Relaxed structures: TiNb2

In TiNb2, every Nb atom was replaced by V, Mo or Hf. Each began in the structure of TiNb2, and the atoms and the lattice relaxed within its symmetry.

TiNb2 (Cmmm), relaxed in BEEF-vdW (VASP):
{"group": "Cmmm", "cell": {"a": 4.621, "b": 14.036, "c": 3.29}, "sites": [["Nb", "2a", 0, 0, 0], ["Nb", "2c", 0, 0.5, 0.5], ["Nb", "4j", 0, 0.1628, 0.5], ["Ti", "4i", 0, 0.3272, 0]]}

TiNb2 (Cmmm), relaxed in r2SCAN+SOC (our DFT code):
{"group": "Cmmm", "cell": {"a": 4.608, "b": 14.015, "c": 3.281}, "sites": [["Nb", "2a", 0, 0, 0], ["Nb", "2c", 0, 0.5, 0.5], ["Nb", "4j", 0, 0.1607, 0.5], ["Ti", "4i", 0, 0.3257, 0]]}

TiV2 (Cmmm), relaxed in PBEsol (our DFT code):
{"group": "Cmmm", "cell": {"a": 4.297, "b": 13.038, "c": 3.028}, "sites": [["Ti", "4i", 0, 0.3294, 0], ["V", "2a", 0, 0, 0], ["V", "2c", 0, 0.5, 0.5], ["V", "4j", 0, 0.1473, 0.5]]}

TiV2 (Cmmm), relaxed in BEEF-vdW (VASP):
{"group": "Cmmm", "cell": {"a": 4.355, "b": 13.201, "c": 3.068}, "sites": [["Ti", "4i", 0, 0.3289, 0], ["V", "2a", 0, 0, 0], ["V", "2c", 0, 0.5, 0.5], ["V", "4j", 0, 0.1479, 0.5]]}

TiV2 (Cmmm), relaxed in r2SCAN+SOC (our DFT code):
{"group": "Cmmm", "cell": {"a": 4.341, "b": 13.142, "c": 3.06}, "sites": [["Ti", "4i", 0, 0.3282, 0], ["V", "2a", 0, 0, 0], ["V", "2c", 0, 0.5, 0.5], ["V", "4j", 0, 0.1455, 0.5]]}

TiV2 (Cmmm), relaxed in HSE06 (our DFT code):
{"group": "Cmmm", "cell": {"a": 4.335, "b": 13.056, "c": 3.057}, "sites": [["Ti", "4i", 0, 0.3266, 0], ["V", "2a", 0, 0, 0], ["V", "2c", 0, 0.5, 0.5], ["V", "4j", 0, 0.1432, 0.5]]}

TiMo2 (Cmmm), relaxed in BEEF-vdW (VASP):
{"group": "Cmmm", "cell": {"a": 4.492, "b": 13.454, "c": 3.153}, "sites": [["Mo", "2a", 0, 0, 0], ["Mo", "2c", 0, 0.5, 0.5], ["Mo", "4j", 0, 0.1634, 0.5], ["Ti", "4i", 0, 0.3321, 0]]}

TiMo2 (Cmmm), relaxed in r2SCAN+SOC (our DFT code):
{"group": "Cmmm", "cell": {"a": 4.467, "b": 13.418, "c": 3.132}, "sites": [["Mo", "2a", 0, 0, 0], ["Mo", "2c", 0, 0.5, 0.5], ["Mo", "4j", 0, 0.1622, 0.5], ["Ti", "4i", 0, 0.3315, 0]]}

TiMo2 (Cmmm), relaxed in HSE06 (our DFT code):
{"group": "Cmmm", "cell": {"a": 4.359, "b": 13.611, "c": 3.126}, "sites": [["Mo", "2a", 0, 0, 0], ["Mo", "2c", 0, 0.5, 0.5], ["Mo", "4j", 0, 0.161, 0.5], ["Ti", "4i", 0, 0.3303, 0]]}

TiHf2 (Cmmm), unstable to distortion according to a learned potential, relaxed in r2SCAN (our DFT code):
{"group": "Cmmm", "cell": {"a": 5.085, "b": 15.366, "c": 3.16}, "sites": [["Hf", "2a", 0, 0, 0], ["Hf", "2c", 0, 0.5, 0.5], ["Hf", "4j", 0, 0.1766, 0.5], ["Ti", "4i", 0, 0.342, 0]]}

TiHf2 (Cmmm), unstable to distortion according to a learned potential, relaxed in PBEsol (our DFT code):
{"group": "Cmmm", "cell": {"a": 5.058, "b": 15.215, "c": 3.085}, "sites": [["Hf", "2a", 0, 0, 0], ["Hf", "2c", 0, 0.5, 0.5], ["Hf", "4j", 0, 0.1751, 0.5], ["Ti", "4i", 0, 0.339, 0]]}

TiHf2 (Cmmm), unstable to distortion according to a learned potential, relaxed in BEEF-vdW (VASP):
{"group": "Cmmm", "cell": {"a": 5.116, "b": 15.382, "c": 3.152}, "sites": [["Hf", "2a", 0, 0, 0], ["Hf", "2c", 0, 0.5, 0.5], ["Hf", "4j", 0, 0.1759, 0.5], ["Ti", "4i", 0, 0.3403, 0]]}

TiHf2 (Cmmm), unstable to distortion according to a learned potential, relaxed in r2SCAN+SOC (our DFT code):
{"group": "Cmmm", "cell": {"a": 5.079, "b": 15.319, "c": 3.163}, "sites": [["Hf", "2a", 0, 0, 0], ["Hf", "2c", 0, 0.5, 0.5], ["Hf", "4j", 0, 0.1764, 0.5], ["Ti", "4i", 0, 0.3416, 0]]}

TiHf2 (Cmmm), unstable to distortion according to a learned potential, relaxed in HSE06 (our DFT code):
{"group": "Cmmm", "cell": {"a": 5.103, "b": 15.51, "c": 3.178}, "sites": [["Hf", "2a", 0, 0, 0], ["Hf", "2c", 0, 0.5, 0.5], ["Hf", "4j", 0, 0.1799, 0.5], ["Ti", "4i", 0, 0.3461, 0]]}

TiMo2 (Cmmm), held on the lattice of TiNb2, relaxed in r2SCAN (our DFT code):
{"group": "Cmmm", "cell": {"a": 4.611, "b": 14.008, "c": 3.282}, "sites": [["Mo", "2a", 0, 0, 0], ["Mo", "2c", 0, 0.5, 0.5], ["Mo", "4j", 0, 0.1582, 0.5], ["Ti", "4i", 0, 0.331, 0]]}

TiMo2 (Cmmm), held on the lattice of TiNb2, relaxed in PBEsol (our DFT code):
{"group": "Cmmm", "cell": {"a": 4.555, "b": 13.881, "c": 3.244}, "sites": [["Mo", "2a", 0, 0, 0], ["Mo", "2c", 0, 0.5, 0.5], ["Mo", "4j", 0, 0.1597, 0.5], ["Ti", "4i", 0, 0.3317, 0]]}

TiMo2 (Cmmm), held on the lattice of TiNb2, relaxed in BEEF-vdW (VASP):
{"group": "Cmmm", "cell": {"a": 4.621, "b": 14.036, "c": 3.29}, "sites": [["Mo", "2a", 0, 0, 0], ["Mo", "2c", 0, 0.5, 0.5], ["Mo", "4j", 0, 0.1599, 0.5], ["Ti", "4i", 0, 0.3315, 0]]}

TiMo2 (Cmmm), held on the lattice of TiNb2, relaxed in r2SCAN+SOC (our DFT code):
{"group": "Cmmm", "cell": {"a": 4.608, "b": 14.014, "c": 3.281}, "sites": [["Mo", "2a", 0, 0, 0], ["Mo", "2c", 0, 0.5, 0.5], ["Mo", "4j", 0, 0.1582, 0.5], ["Ti", "4i", 0, 0.331, 0]]}

TiMo2 (Cmmm), held on the lattice of TiNb2, relaxed in HSE06 (our DFT code):
{"group": "Cmmm", "cell": {"a": 4.611, "b": 14.006, "c": 3.267}, "sites": [["Mo", "2a", 0, 0, 0], ["Mo", "2c", 0, 0.5, 0.5], ["Mo", "4j", 0, 0.1563, 0.5], ["Ti", "4i", 0, 0.3296, 0]]}
